Computed properties of LaPd4Pt (Cmmm)

LaPd4Pt was derived from LaPd4Cu (Cmmm; itself a constructed crystal) by replacing Cu by Pt.

Structure relaxed by r2SCAN in our DFT code. Relaxed separately: the hybrid HSE06 (our DFT code).

Computing times, on virtual CPUs of a shared AMD EPYC server
Method | k-points | One run
r2SCAN (our DFT code) | 8×8×8 | 69 s on 1 CPU
r2SCAN+SOC (our DFT code) | 8×8×8 | 65 s on 2 CPUs
r2SCAN-L (VASP) | 8×8×8 | not given
HSE06 (our DFT code) | 7×7×7 | 42 s on 6 CPUs
HSE12s+SOC (our DFT code) | 7×7×7 | 2.2 min on 16 CPUs
One run is the wall time to compute the 6-atom cell from scratch, at fixed geometry with those k-points, plus any analysis of its bands, orbitals and charges, which differs between methods.

The plasma energy is the unscreened one, from the bands' slopes on the Fermi surface, which was sampled on a fine grid of its own, and not on the k-mesh. It is not the plasmon's energy, which is shifted by transitions between bands. Among metals that have been measured, Drude fits to optical data mostly come within 10% of such values for simple and noble metals. They are up to about 40% lower for transition metals and their compounds, and lower still for strongly correlated ones. The mean over directions is a root mean square. Spin-orbit coupling can matter with Pt: in tests on metals with 5d elements, it lowered the plasma energy by 5% typically and 17% at most. The product ρλ of resistivity and mean free path follows from the Fermi surface alone, which was sampled on a fine grid of its own, and not on the k-mesh. It assumes one mean free path λ for all electrons, and gives neither ρ nor λ by itself. The smaller it is, the less resistivity a thin film's or wire's surfaces add. As a guide to real films it is rough: among metals that have been measured, fits to resistivity against thickness match it for some, and are larger for most, at times tenfold. The mean over directions is a harmonic one. Spin-orbit coupling can matter with Pt: in tests on W and Pt, it raised ρλ by 10 to 25%. HSE06 tends to make a metal's bands too wide and its moments too large, so a GGA is often nearer to measurement.

The crystal is orthorhombic (Cmmm). Its primitive cell in JSON:
{"lattice_angstrom": [[2.6744, -4.6276, 0.0], [2.6744, 4.6276, 0.0], [0.0, 0.0, 4.4707]], "species": ["Pt", "Pd", "Pd", "Pd", "Pd", "La"], "fractional": [[0.5, 0.5, 0.5], [0.0, 0.5, 0.5], [0.5, 0.0, 0.5], [0.6638, 0.3362, 0.0], [0.3362, 0.6638, 0.0], [0.0, 0.0, 0.0]]}

Property | r2SCAN | HSE06
Formation energy (eV/atom) | −0.666 | −0.746
Volume per atom (Å³) | 18.44 | 18.47
Drude plasma energy (mean over directions), in eV | 4.35 | n/a
Resistivity times mean free path, ρλ (mean over directions), in 10⁻¹⁶ Ω m² | 11.8 | n/a

It has no band gap in r2SCAN, and the states at the Fermi level are mainly Pd d. It has none in HSE06 or HSE12s+SOC either.

At 0 K, PBEsol in our DFT code finds an imaginary vibration in a supercell of 72 atoms, which may only come from too few k-points, though HSE06 finds no imaginary vibration at the zone centre.